Relaxed point defects in Hf3ScTiMoN6 (C2)

Each is one defect in a periodic cell, named by the atoms that it adds and removes. Nearby atoms may have rearranged, and its site needn't be the most stable one. Unless it was free, the lattice is the bulk crystal's, which may come from another functional.

One interstitial H atom (HHf18Mo6N36Sc6Ti6, net moment 0.4 μB), relaxed in r2SCAN with the lattice free:
73
Lattice="-8.188 4.7194 -0.0031 -0.0025 9.4341 0.0069 0.8685 -4.7248 -10.2993" pbc="T T T"
Hf -1.849 -0.011 -10.295
Ti -1.874 6.171 -10.253
Ti -4.69 1.436 -10.232
H -5.482 0.035 -9.681
N -0.961 1.609 -9.058
N -3.699 6.333 -9.057
N -0.994 -1.634 -9.035
N -3.545 -0.003 -8.969
N -6.476 1.689 -8.98
N -3.719 3.085 -9.045
N -6.373 4.734 -9.039
N -0.872 4.705 -9.045
N -6.484 7.732 -9.016
Mo -2.725 4.772 -7.753
Hf -0.044 -3.136 -7.741
Mo -0.063 0.051 -7.701
Hf -2.75 1.592 -7.711
Hf -5.483 3.132 -7.723
Hf -0.041 3.088 -7.74
Hf -5.492 6.302 -7.728
Hf -2.756 7.803 -7.704
Mo -5.51 0.078 -7.6
N -1.901 -0.009 -6.407
N -4.524 1.652 -6.412
N -7.264 3.091 -6.406
N -1.797 3.087 -6.416
N -4.598 4.742 -6.409
N -7.291 6.325 -6.396
N -1.835 6.33 -6.383
N -4.533 7.782 -6.404
N -7.37 9.437 -6.412
Ti -6.316 10.912 -5.259
Sc -0.935 -1.542 -5.154
Ti -0.929 1.463 -5.173
Sc -6.392 7.901 -5.16
Hf -3.685 9.427 -5.168
Sc -3.648 3.191 -5.132
Hf -6.377 4.7 -5.137
Hf -0.929 4.714 -5.148
Ti -3.691 6.187 -5.056
N 0.03 -0.001 -3.907
N -2.755 1.601 -3.903
N -5.525 3.058 -3.914
N -0.052 3.101 -3.879
N -2.649 4.709 -3.906
N -5.512 6.35 -3.906
N -0.024 6.308 -3.897
N -2.798 7.798 -3.886
N -5.46 9.451 -3.866
Mo -4.491 4.781 -2.734
Mo -1.809 0.043 -2.579
Hf -4.555 1.589 -2.578
Hf -1.824 3.091 -2.574
Hf -7.302 6.299 -2.586
Hf -1.839 6.278 -2.574
Hf -4.565 7.816 -2.562
Hf -7.305 12.52 -2.598
Mo -7.334 9.485 -2.484
N -6.39 4.705 -1.471
N -3.615 3.117 -1.284
N -0.986 4.714 -1.252
N -3.656 6.306 -1.263
N -0.864 7.799 -1.254
N -3.692 9.44 -1.266
N -0.899 1.607 -1.238
N -6.321 7.779 -1.243
N -6.342 11.066 -1.246
Ti -8.162 10.909 -0.07
Sc -5.466 3.221 -0.013
Sc -0.004 3.194 -0.015
Hf -8.146 4.719 -0.005
Sc -2.731 7.905 0.003
Hf -5.465 9.42 -0.008
